Relaxed structures: Pcca BiGaO3(010) on R-3m Sb2Te2Se(0001)

2 cells of BiGaO3(010) on 7 of Sb2Te2Se(0001), with [100] along [41-50]; the film is strained by +2.6% and −2.6% in the plane and +0.5% along its normal. The learned potential PET-MAD placed the film on the substrate, for up to three pairs of terminations. DFT then relaxed up to 6 Å on each side of the interface, with the rest of the substrate held and the rest of the film rigid, and the same atoms of each slab alone.

The interface (32 Bi, 32 Ga, 96 O, 42 Sb, 21 Se and 42 Te atoms), relaxed in r2SCAN+rVV10:
265
Lattice="-2.0995 10.9095 0 -8.3982 -7.273 0 0 0 64" pbc="T T F"
Te -6.294 -3.638 6.737
Te -8.393 -0.001 6.737
Te -4.194 -0.001 6.737
Te -10.493 3.635 6.737
Te -6.294 3.635 6.737
Te -2.095 3.635 6.737
Te -4.194 7.272 6.737
Sb -8.395 -2.423 8.461
Sb -4.195 -2.423 8.461
Sb -6.295 1.214 8.461
Sb -2.096 1.213 8.461
Sb -8.395 4.85 8.461
Sb -4.195 4.85 8.461
Sb -2.096 8.486 8.461
Se -8.392 -4.846 10.257
Se -6.293 -1.21 10.257
Se -2.094 -1.21 10.257
Se -8.392 2.427 10.257
Se -4.193 2.427 10.257
Se -6.293 6.063 10.257
Se -2.094 6.063 10.257
Sb -6.299 -3.637 12.051
Sb -8.398 0 12.051
Sb -4.199 0 12.051
Sb 0 0 12.051
Sb -6.299 3.636 12.051
Sb -2.1 3.636 12.051
Sb -4.199 7.273 12.051
Te -8.398 -2.424 13.785
Te -4.199 -2.424 13.785
Te -6.299 1.212 13.785
Te -2.099 1.212 13.785
Te -8.398 4.849 13.785
Te -4.199 4.849 13.785
Te -2.099 8.485 13.785
Te -8.398 -4.849 16.894
Te -6.299 -1.212 16.894
Te -2.1 -1.212 16.894
Te -8.398 2.424 16.894
Te -4.199 2.424 16.894
Te -6.299 6.061 16.894
Te -2.099 6.061 16.894
Sb -6.299 -3.637 18.629
Sb -8.398 0 18.629
Sb -4.199 0 18.629
Sb 0 0 18.629
Sb -6.299 3.636 18.629
Sb -2.1 3.636 18.629
Sb -4.199 7.273 18.629
Se -8.398 -2.424 20.41
Se -4.199 -2.424 20.41
Se -6.299 1.212 20.41
Se -2.099 1.212 20.41
Se -8.398 4.849 20.41
Se -4.199 4.849 20.41
Se -2.099 8.485 20.41
Sb -8.398 -4.849 22.191
Sb -6.299 -1.212 22.191
Sb -2.1 -1.212 22.191
Sb -8.398 2.424 22.191
Sb -4.199 2.424 22.191
Sb -6.299 6.061 22.191
Sb -2.099 6.061 22.191
Te -6.299 -3.637 23.926
Te -8.398 0 23.926
Te -4.199 0 23.926
Te 0 0 23.926
Te -6.299 3.636 23.926
Te -2.1 3.636 23.926
Te -4.199 7.273 23.926
Te -8.398 -2.424 27.035
Te -4.199 -2.424 27.035
Te -6.299 1.212 27.035
Te -2.099 1.212 27.035
Te -8.398 4.849 27.035
Te -4.199 4.849 27.035
Te -2.099 8.485 27.035
Sb -8.398 -4.849 28.769
Sb -6.299 -1.212 28.769
Sb -2.1 -1.212 28.769
Sb -8.398 2.424 28.769
Sb -4.199 2.424 28.769
Sb -6.299 6.061 28.769
Sb -2.099 6.061 28.769
Se -6.297 -3.633 30.561
Se -8.403 0.002 30.569
Se -4.198 0.005 30.572
Se -0.005 0 30.562
Se -6.29 3.63 30.551
Se -2.084 3.636 30.557
Se -4.211 7.275 30.559
Sb -2.105 1.235 32.335
Sb -8.391 4.866 32.33
Sb -4.19 4.852 32.349
Sb -8.393 -2.41 32.374
Sb -4.217 -2.414 32.37
Sb -6.33 1.219 32.351
Sb -2.135 8.483 32.356
Te -8.359 -4.854 34.077
Te -6.308 -1.194 34.113
Te -2.124 -1.185 34.078
Te -8.44 2.437 34.063
Te -4.208 2.43 34.077
Te -6.27 6.036 34.077
Te -2.098 6.044 34.102
Bi -5.794 -3.655 37.333
Bi -6.791 1.779 37.337
Bi -2.133 2.775 37.331
Bi -3.153 8.215 37.334
O -7.705 -3.3 37.988
O -1.722 -0.876 38.024
O -6.756 -0.157 38.029
O -3.764 1.721 37.997
O -8.708 2.139 37.983
O -2.792 4.589 38.034
O -7.821 5.321 38.031
O -4.801 7.181 37.984
O -0.97 1.921 38.947
O -5.022 -2.457 38.96
O -6.062 3.007 38.966
O -2.003 7.376 38.966
Ga -6.028 -0.915 39.499
Ga -1.331 0.116 39.485
Ga -7.081 4.544 39.489
Ga -2.38 5.574 39.495
Ga -8.26 -3.94 39.591
Ga -9.287 1.524 39.588
Ga -4.509 2.102 39.607
Ga -5.561 7.553 39.589
O -5.185 0.527 40.338
O -1.065 4.546 40.333
O -6.23 5.98 40.33
O -2.101 10.009 40.319
O -7.255 -4.775 40.886
O -2.848 -2.204 40.887
O -6.788 -1.871 40.902
O -8.296 0.682 40.889
O -2.387 0.728 40.893
O -3.895 3.255 40.899
O -7.837 3.585 40.897
O -3.44 6.183 40.9
Bi -5.844 -3.637 42.102
Bi -8.502 -1.308 42.107
Bi -3.764 -0.427 42.11
Bi -6.89 1.82 42.105
Bi -2.157 2.721 42.106
Bi -9.553 4.143 42.104
Bi -4.819 5.029 42.11
Bi -3.21 8.173 42.098
O -7.568 -3.108 43.276
O -1.973 -0.93 43.275
O -7.031 -0.184 43.28
O -3.563 1.597 43.283
O -8.618 2.347 43.276
O -3.022 4.524 43.275
O -8.081 5.271 43.28
O -4.613 7.052 43.283
O -4.77 -2.018 43.953
O -0.57 1.616 43.954
O -5.819 3.437 43.953
O -1.619 7.071 43.954
Ga -8.231 -4.098 44.686
Ga -6.035 -0.848 44.686
Ga -1.311 0.06 44.687
Ga -9.281 1.356 44.686
Ga -4.556 2.265 44.688
Ga -7.084 4.607 44.686
Ga -2.361 5.515 44.687
Ga -5.606 7.72 44.688
O -5.298 0.709 45.422
O -1.1 4.341 45.422
O -6.348 6.164 45.422
O -2.15 9.796 45.422
O -7.232 -4.766 46.087
O -2.844 -2.2 46.099
O -6.701 -1.843 46.091
O -8.282 0.689 46.087
O -2.312 0.726 46.088
O -3.893 3.254 46.099
O -7.751 3.612 46.091
O -3.361 6.181 46.088
Bi -5.808 -3.632 47.272
Bi -8.459 -1.318 47.267
Bi -3.734 -0.412 47.271
Bi -6.857 1.823 47.272
Bi -2.133 2.729 47.272
Bi -9.509 4.137 47.267
Bi -4.784 5.043 47.271
Bi -3.182 8.184 47.272
O -7.568 -3.108 48.444
O -1.973 -0.93 48.444
O -7.031 -0.184 48.449
O -8.618 2.347 48.444
O -3.022 4.524 48.444
O -8.081 5.271 48.449
O -3.563 1.597 48.452
O -4.613 7.052 48.452
O -4.77 -2.018 49.122
O -0.57 1.616 49.123
O -5.819 3.437 49.122
O -1.619 7.071 49.123
Ga -8.231 -4.098 49.855
Ga -6.035 -0.848 49.855
Ga -1.311 0.06 49.856
Ga -9.281 1.356 49.855
Ga -4.556 2.265 49.857
Ga -7.084 4.607 49.855
Ga -2.361 5.515 49.856
Ga -5.606 7.72 49.857
O -5.298 0.709 50.591
O -1.1 4.341 50.591
O -6.348 6.164 50.591
O -2.15 9.796 50.591
O -7.232 -4.766 51.256
O -2.844 -2.2 51.268
O -6.701 -1.843 51.26
O -8.282 0.689 51.256
O -2.312 0.726 51.257
O -3.893 3.254 51.268
O -7.751 3.612 51.26
O -3.361 6.181 51.257
Bi -5.761 -3.639 52.437
Bi -8.425 -1.314 52.433
Bi -3.711 -0.4 52.437
Bi -6.811 1.816 52.437
Bi -2.097 2.745 52.437
Bi -9.475 4.14 52.433
Bi -4.761 5.055 52.437
Bi -3.147 8.2 52.437
O -7.502 -3.105 53.623
O -1.959 -0.924 53.644
O -7.001 -0.179 53.647
O -3.506 1.609 53.633
O -8.551 2.35 53.623
O -3.008 4.531 53.644
O -8.051 5.276 53.647
O -4.556 7.064 53.633
O -4.828 -2.235 54.221
O -0.703 1.795 54.212
O -5.878 3.22 54.221
O -1.753 7.25 54.212
Ga -6.013 -0.999 54.963
Ga -1.35 0.211 54.957
Ga -7.062 4.455 54.963
Ga -2.4 5.665 54.957
Ga -8.239 -4.046 55.051
Ga -9.288 1.409 55.051
Ga -4.542 2.211 55.058
Ga -5.592 7.665 55.058
O -9.238 -2.498 55.595
O -4.897 0.406 55.603
O -10.287 2.957 55.595
O -5.947 5.861 55.603
O -7.498 -4.821 56.507
O -3.094 -2.248 56.514
O -8.548 0.634 56.507
O -4.144 3.206 56.514
O -6.581 -1.643 56.557
O -2.11 0.6 56.557
O -7.631 3.812 56.557
O -3.16 6.054 56.557
Bi -8.487 -1.289 57.226
Bi -3.746 -0.437 57.231
Bi -9.537 4.165 57.226
Bi -4.796 5.017 57.231

The strained slab of Pcca BiGaO3(010) alone (32 Bi, 32 Ga and 96 O atoms), relaxed in r2SCAN+rVV10:
160
Lattice="-2.0995 10.9095 0 -8.3982 -7.273 0 0 0 33.6" pbc="T T F"
Bi -5.777 -3.657 6.856
Bi -6.827 1.798 6.856
Bi -2.12 2.766 6.854
Bi -3.169 8.222 6.854
O -7.681 -3.301 7.518
O -3.752 1.729 7.522
O -8.73 2.154 7.518
O -4.802 7.184 7.522
O -1.723 -0.879 7.563
O -6.765 -0.124 7.567
O -2.772 4.576 7.563
O -7.814 5.331 7.566
O -5.019 -2.446 8.473
O -0.961 1.924 8.467
O -6.069 3.009 8.473
O -2.011 7.379 8.467
Ga -6.028 -0.905 9.022
Ga -1.328 0.119 9.018
Ga -7.078 4.549 9.022
Ga -2.378 5.574 9.018
Ga -8.25 -3.935 9.117
Ga -9.3 1.52 9.117
Ga -4.514 2.108 9.122
Ga -5.564 7.563 9.123
O -5.178 0.531 9.861
O -1.054 4.555 9.854
O -6.228 5.986 9.861
O -2.104 10.009 9.854
O -7.254 -4.771 10.416
O -2.85 -2.199 10.42
O -6.78 -1.863 10.429
O -8.304 0.683 10.416
O -2.38 0.731 10.426
O -3.9 3.256 10.42
O -7.83 3.592 10.429
O -3.43 6.186 10.426
Bi -5.842 -3.633 11.635
Bi -8.5 -1.307 11.635
Bi -3.764 -0.422 11.639
Bi -6.891 1.822 11.635
Bi -2.159 2.724 11.633
Bi -9.55 4.148 11.635
Bi -4.814 5.033 11.639
Bi -3.209 8.179 11.633
O -7.566 -3.104 12.804
O -1.97 -0.927 12.804
O -7.029 -0.18 12.809
O -3.561 1.601 12.812
O -8.616 2.351 12.804
O -3.02 4.528 12.804
O -8.078 5.274 12.809
O -4.61 7.056 12.812
O -4.767 -2.014 13.481
O -0.567 1.62 13.482
O -5.817 3.441 13.481
O -1.617 7.075 13.482
Ga -8.229 -4.094 14.214
Ga -6.032 -0.844 14.215
Ga -1.309 0.064 14.215
Ga -9.278 1.36 14.214
Ga -4.554 2.269 14.216
Ga -7.082 4.611 14.215
Ga -2.358 5.519 14.215
Ga -5.604 7.723 14.216
O -5.296 0.713 14.951
O -1.097 4.345 14.951
O -6.346 6.168 14.951
O -2.147 9.8 14.951
O -7.23 -4.762 15.616
O -2.841 -2.196 15.628
O -6.699 -1.839 15.62
O -8.28 0.693 15.616
O -2.309 0.73 15.617
O -3.891 3.258 15.628
O -7.748 3.616 15.62
O -3.359 6.185 15.617
Bi -5.805 -3.628 16.801
Bi -8.457 -1.314 16.796
Bi -3.732 -0.408 16.8
Bi -6.855 1.827 16.801
Bi -2.13 2.733 16.8
Bi -9.506 4.141 16.796
Bi -4.782 5.046 16.8
Bi -3.18 8.188 16.8
O -7.566 -3.104 17.973
O -1.97 -0.927 17.973
O -7.029 -0.18 17.978
O -3.561 1.601 17.981
O -8.616 2.351 17.973
O -3.02 4.528 17.973
O -8.078 5.274 17.978
O -4.61 7.056 17.981
O -4.767 -2.014 18.65
O -0.567 1.62 18.651
O -5.817 3.441 18.65
O -1.617 7.075 18.651
Ga -8.229 -4.094 19.383
Ga -6.032 -0.844 19.384
Ga -1.309 0.064 19.384
Ga -9.278 1.36 19.383
Ga -4.554 2.269 19.386
Ga -7.082 4.611 19.384
Ga -2.358 5.519 19.384
Ga -5.604 7.723 19.386
O -5.296 0.713 20.12
O -1.097 4.345 20.12
O -6.346 6.168 20.12
O -2.147 9.8 20.12
O -7.23 -4.762 20.785
O -2.841 -2.196 20.797
O -6.699 -1.839 20.789
O -8.28 0.693 20.785
O -2.309 0.73 20.786
O -3.891 3.258 20.797
O -7.748 3.616 20.789
O -3.359 6.185 20.786
Bi -5.759 -3.635 21.966
Bi -8.423 -1.311 21.961
Bi -3.708 -0.396 21.965
Bi -6.808 1.82 21.966
Bi -2.095 2.749 21.966
Bi -9.473 4.144 21.961
Bi -4.758 5.058 21.965
Bi -3.144 8.204 21.966
O -7.499 -3.101 23.152
O -1.956 -0.92 23.173
O -6.999 -0.175 23.175
O -3.504 1.613 23.161
O -8.549 2.354 23.152
O -3.006 4.535 23.173
O -8.049 5.28 23.175
O -4.553 7.068 23.161
O -4.826 -2.231 23.75
O -0.701 1.799 23.74
O -5.875 3.224 23.75
O -1.75 7.254 23.74
Ga -6.01 -0.996 24.491
Ga -1.348 0.214 24.486
Ga -7.06 4.459 24.491
Ga -2.397 5.669 24.486
Ga -8.236 -4.042 24.58
Ga -9.286 1.413 24.58
Ga -4.54 2.215 24.587
Ga -5.59 7.669 24.587
O -9.235 -2.494 25.123
O -4.895 0.41 25.132
O -10.285 2.96 25.123
O -5.945 5.864 25.132
O -7.496 -4.817 26.036
O -3.091 -2.245 26.042
O -8.545 0.638 26.036
O -4.141 3.21 26.042
O -6.579 -1.639 26.086
O -2.108 0.603 26.085
O -7.629 3.816 26.086
O -3.158 6.058 26.085
Bi -8.485 -1.286 26.755
Bi -3.744 -0.433 26.759
Bi -9.535 4.169 26.755
Bi -4.793 5.021 26.759
